Relaxed structures: Pmmn Ag3Sn(100) on P63/mmc ScAl3C3(0001)

2 cells of Ag3Sn(100) on 6 of ScAl3C3(0001), with [010] along [01-10]; the film is strained by −2.9% and −3.9% in the plane and +4.5% along its normal. The learned potential PET-MAD placed the film on the substrate, for up to three pairs of terminations. DFT then relaxed up to 6 Å on each side of the interface, with the rest of the substrate held and the rest of the film rigid, and the same atoms of each slab alone.

The interface (30 Ag, 54 Al, 54 C, 18 Sc and 10 Sn atoms), relaxed in r2SCAN+rVV10:
166
Lattice="-5.0137 -2.8947 0 5.0137 -8.684 0 0 0 50.4" pbc="T T F"
Sc 0.122 -11.506 6.769
Sc -1.55 -8.611 6.769
Sc -3.221 -5.717 6.769
C 3.436 -7.667 7.813
C 1.765 -4.772 7.813
C 0.093 -1.877 7.813
C 1.58 -10.664 8.018
C -0.091 -7.769 8.018
C -1.762 -4.874 8.018
Al 1.574 -6.812 8.418
Al -0.097 -3.917 8.418
Al -1.768 -1.022 8.418
Al 0.094 -9.594 8.664
Al -1.577 -6.699 8.664
Al -3.249 -3.804 8.664
Al 3.334 -7.726 10.532
C 1.672 -6.756 10.532
Al 1.662 -4.832 10.532
C 0 -3.861 10.532
Al -0.009 -1.937 10.532
C -1.671 -0.967 10.532
C -0.008 -9.655 10.627
Al 0.002 -7.719 10.578
C -1.68 -6.76 10.627
Al -1.669 -4.825 10.578
C -3.351 -3.866 10.627
Al -3.341 -1.93 10.578
Al 0 -9.649 12.595
Al -1.671 -6.754 12.595
Al 1.671 -6.754 12.595
Al -3.343 -3.86 12.595
Al 0 -3.86 12.595
Al -1.671 -0.965 12.595
C 0 -7.719 13.304
C 3.342 -7.719 13.304
C -1.671 -4.824 13.304
C 1.671 -4.824 13.304
C -3.343 -1.93 13.304
C 0 -1.93 13.304
Sc 1.671 -8.684 14.76
Sc 0 -5.789 14.76
Sc 3.342 -5.789 14.76
Sc -1.671 -2.895 14.76
Sc 1.671 -2.895 14.76
Sc 0 0 14.76
C 0 -9.649 16.215
C -1.671 -6.754 16.215
C 1.671 -6.754 16.215
C -3.343 -3.86 16.215
C 0 -3.86 16.215
C -1.671 -0.965 16.215
Al 0 -7.719 16.924
Al 3.342 -7.719 16.924
Al -1.671 -4.824 16.924
Al 1.671 -4.824 16.924
Al -3.343 -1.93 16.924
Al 0 -1.93 16.924
Al 0 -9.649 18.932
C 0 -7.719 18.932
C 3.342 -7.719 18.932
Al -1.671 -6.754 18.932
Al 1.671 -6.754 18.932
C -1.671 -4.824 18.932
C 1.671 -4.824 18.932
Al -3.343 -3.86 18.932
Al 0 -3.86 18.932
C -3.343 -1.93 18.932
C 0 -1.93 18.932
Al -1.671 -0.965 18.932
Al 0 -7.719 20.94
Al 3.342 -7.719 20.94
Al -1.671 -4.824 20.94
Al 1.671 -4.824 20.94
Al -3.343 -1.93 20.94
Al 0 -1.93 20.94
C 0 -9.649 21.649
C -1.671 -6.754 21.649
C 1.671 -6.754 21.649
C -3.343 -3.86 21.649
C 0 -3.86 21.649
C -1.671 -0.965 21.649
Sc 1.671 -8.684 23.105
Sc 0 -5.789 23.105
Sc 3.342 -5.789 23.105
Sc -1.671 -2.895 23.105
Sc 1.671 -2.895 23.105
Sc 0 0 23.105
C 0 -7.719 24.561
C 3.342 -7.719 24.561
C -1.671 -4.824 24.561
C 1.671 -4.824 24.561
C -3.343 -1.93 24.561
C 0 -1.93 24.561
Al 0 -9.649 25.27
Al -1.671 -6.754 25.27
Al 1.671 -6.754 25.27
Al -3.343 -3.86 25.27
Al 0 -3.86 25.27
Al -1.671 -0.965 25.27
Al 1.676 -4.82 27.089
Al 0.006 -1.928 27.089
C -0.002 -9.649 27.305
C -1.683 -6.759 27.298
C 1.662 -6.73 27.253
C -3.352 -3.866 27.295
C 0.025 -3.845 27.288
C -1.656 -0.986 27.254
Al 1.665 -10.607 27.373
Al 0.004 -7.725 27.393
Al 3.337 -7.722 27.417
Al -1.656 -4.816 27.497
Al 1.725 -6.664 29.245
Al -1.57 -0.965 29.247
Al -1.777 -6.838 29.316
Al -3.467 -3.909 29.307
Al 0.129 -3.782 29.303
Al -0.093 -9.701 29.406
C 3.246 -7.775 29.779
C -1.621 -4.794 29.842
C 0.046 -7.677 29.943
C -3.291 -1.908 29.955
C 1.627 -4.856 30.082
C -0.056 -1.957 30.072
Sc 1.77 -8.625 31.139
Sc -0.14 -5.837 31.175
Sc -1.816 -2.983 31.201
Sn 0.489 -1.335 32.145
Sn 2.393 -4.78 32.205
Ag 0.448 -10.44 33.463
Ag -2.319 -5.253 33.511
Ag -0.066 -7.616 33.576
Ag 2.719 -7.097 33.61
Ag 0.055 -3.741 33.605
Ag -1.764 -1.212 33.69
Sn -0.885 -5.547 35.896
Ag -3.466 -4.114 35.924
Sn 1.582 -9.891 36.034
Ag -0.999 -8.503 36.039
Ag 4.072 -8.405 35.969
Ag 1.619 -4.064 35.99
Ag 1.506 -7.015 36.091
Ag -0.921 -2.669 36.059
Ag -0.085 -9.911 38.509
Ag 2.41 -8.466 38.508
Ag -0.077 -7.05 38.508
Ag -2.592 -5.569 38.509
Sn 2.423 -5.584 38.509
Ag -0.097 -4.124 38.508
Ag -2.584 -2.708 38.508
Sn -0.084 -1.242 38.509
Sn 1.569 -9.903 40.975
Ag -0.955 -8.481 41.02
Ag 4.091 -8.48 41.009
Ag 1.6 -7.005 41.019
Sn -0.938 -5.561 40.975
Ag -3.461 -4.139 41.02
Ag 1.584 -4.138 41.009
Ag -0.907 -2.663 41.019
Ag -0.085 -9.933 43.442
Ag 2.43 -8.481 43.443
Ag -2.592 -5.591 43.442
Ag -0.076 -4.139 43.443
Ag -0.073 -7.051 43.486
Ag -2.579 -2.709 43.486
Sn 2.434 -5.601 43.692
Sn -0.073 -1.259 43.692

The strained slab of Pmmn Ag3Sn(100) alone (30 Ag and 10 Sn atoms), relaxed in r2SCAN+rVV10:
40
Lattice="-5.0137 -2.8947 0 5.0137 -8.684 0 0 0 24" pbc="T T F"
Sn 2.437 -5.609 6.888
Sn -0.069 -1.267 6.888
Ag -0.08 -9.943 7.026
Ag 2.436 -8.491 7.027
Ag -0.067 -7.061 6.986
Ag -2.587 -5.601 7.027
Ag -0.071 -4.149 7.027
Ag -2.574 -2.719 6.986
Sn 1.575 -9.906 9.516
Ag -0.94 -8.478 9.489
Ag 4.085 -8.463 9.506
Ag 1.595 -7.014 9.492
Sn -0.932 -5.564 9.516
Ag -3.447 -4.136 9.49
Ag 1.578 -4.121 9.505
Ag -0.911 -2.672 9.491
Ag -0.082 -9.92 12.001
Ag 2.414 -8.475 12
Ag -0.073 -7.058 12
Ag -2.588 -5.578 12.001
Sn 2.426 -5.592 12.001
Ag -0.093 -4.133 12
Ag -2.58 -2.716 12
Sn -0.08 -1.25 12.001
Sn 1.573 -9.911 14.467
Ag -0.951 -8.49 14.512
Ag 4.095 -8.489 14.502
Ag 1.603 -7.014 14.512
Sn -0.934 -5.569 14.467
Ag -3.458 -4.148 14.512
Ag 1.588 -4.147 14.502
Ag -0.904 -2.672 14.512
Ag -0.081 -9.942 16.934
Ag 2.434 -8.49 16.935
Ag -2.588 -5.6 16.934
Ag -0.073 -4.148 16.935
Ag -0.069 -7.06 16.978
Ag -2.576 -2.718 16.978
Sn 2.438 -5.61 17.184
Sn -0.069 -1.268 17.184
